Relaxed structures: F-43m LiZnP(110) on F-43m InP(110)

1 cell of LiZnP(110) on 1 of InP(110), with [1-10] along [1-10]; the film is strained by +3.5% and +3.5% in the plane and −1.3% along its normal. The learned potential PET-MAD placed the film on the substrate, for up to three pairs of terminations. DFT then relaxed up to 6 Å on each side of the interface, with the rest of the substrate held and the rest of the film rigid, and the same atoms of each slab alone.

The interface (11 In, 11 Li, 22 P and 11 Zn atoms), relaxed in r2SCAN+rVV10:
55
Lattice="4.162 0 0 0 5.886 0 0 0 57.6" pbc="T T F"
P 2.079 4.235 7.295
In 4.16 5.468 7.956
In 2.084 2.93 9.515
P 0.002 1.466 9.615
P 2.082 4.383 11.649
In 0.002 5.865 11.709
P 0 1.472 13.755
In 2.081 2.943 13.755
In 0 0 15.836
P 2.081 4.415 15.836
P 0 1.472 17.917
In 2.081 2.943 17.917
In 0 0 19.998
P 2.081 4.415 19.998
P 0 1.472 22.079
In 2.081 2.943 22.079
In 4.158 5.879 24.145
P 2.078 4.408 24.166
P 4.156 1.464 26.218
In 2.075 2.937 26.25
In 4.153 5.831 28.238
P 2.071 4.331 28.39
Zn 2.067 2.891 30.309
Li 2.069 0.033 30.424
P 4.15 1.474 30.358
Li 4.15 2.97 32.326
P 2.067 4.368 32.32
Zn 4.149 5.857 32.303
Li 2.067 0 34.279
P 4.146 1.435 34.29
Zn 2.065 2.902 34.291
Li 4.144 2.938 36.26
P 2.064 4.38 36.262
Zn 4.146 5.852 36.26
P 4.146 1.437 38.247
Zn 2.065 2.909 38.245
Li 2.063 5.881 38.245
Li 4.144 2.938 40.23
P 2.064 4.38 40.232
Zn 4.146 5.852 40.23
P 4.146 1.437 42.217
Zn 2.065 2.909 42.215
Li 2.063 5.881 42.215
Li 4.144 2.938 44.2
P 2.064 4.38 44.202
Zn 4.146 5.852 44.2
P 4.146 1.429 46.161
Zn 2.064 2.893 46.17
Li 2.065 5.881 46.176
Li 4.146 3.004 48.088
Zn 4.147 0.011 48.183
P 2.065 4.421 48.204
Zn 2.065 2.55 49.706
P 4.146 1.452 50.121
Li 2.063 5.854 50.305

The strained slab of F-43m LiZnP(110) alone (11 Li, 11 P and 11 Zn atoms), relaxed in r2SCAN+rVV10:
33
Lattice="4.162 0 0 0 5.886 0 0 0 33.6" pbc="T T F"
Li 2.065 5.832 6.679
P 4.146 1.45 6.888
Zn 2.065 2.537 7.338
Zn 4.146 0.009 8.825
P 2.065 4.414 8.827
Li 4.146 2.996 8.926
Li 2.065 5.874 10.843
P 4.146 1.433 10.867
Zn 2.064 2.894 10.862
Li 4.144 2.938 12.832
P 2.064 4.38 12.833
Zn 4.146 5.852 12.832
P 4.146 1.437 14.818
Zn 2.065 2.909 14.817
Li 2.063 5.881 14.817
Li 4.144 2.938 16.802
P 2.064 4.38 16.803
Zn 4.146 5.852 16.802
P 4.146 1.437 18.788
Zn 2.065 2.909 18.787
Li 2.063 5.881 18.787
Li 4.144 2.938 20.772
P 2.064 4.38 20.773
Zn 4.146 5.852 20.772
P 4.146 1.429 22.733
Zn 2.064 2.893 22.742
Li 2.065 5.881 22.747
Li 4.146 3.004 24.659
Zn 4.147 0.011 24.755
P 2.065 4.421 24.775
Zn 2.065 2.55 26.277
P 4.146 1.452 26.693
Li 2.063 5.854 26.877
